Relaxed structures: Cu6Sn5 with Co on 1 of 12 Cu sites and Sb on 4 of 10 Sn sites

The cell and atoms relaxed within their starting symmetry. The learned potential PET-MAD chose the sites of any additives.

The crystal (CoCu11Sb4Sn6), relaxed in r2SCAN:
{"group": "C2", "cell": {"a": 11.011, "b": 7.309, "c": 9.816, "beta": 98.88}, "sites": [["Co", "2a", 0, 0.162, 0], ["Cu", "2b", 0, 0.8389, 0.5], ["Cu", "4c", 0.0017, 0.0004, 0.253], ["Cu", "4c", 0.0996, 0.5236, 0.4478], ["Cu", "4c", 0.101, 0.4832, 0.9554], ["Cu", "4c", 0.1966, 0.9886, 0.1457], ["Cu", "4c", 0.1968, 0.0028, 0.6478], ["Sb", "4c", 0.2036, 0.1565, 0.9006], ["Sb", "4c", 0.2138, 0.8432, 0.3971], ["Sn", "2a", 0, 0.811, 0], ["Sn", "2b", 0, 0.1993, 0.5], ["Sn", "4c", 0.1049, 0.3313, 0.2152], ["Sn", "4c", 0.1069, 0.6647, 0.7224]]}
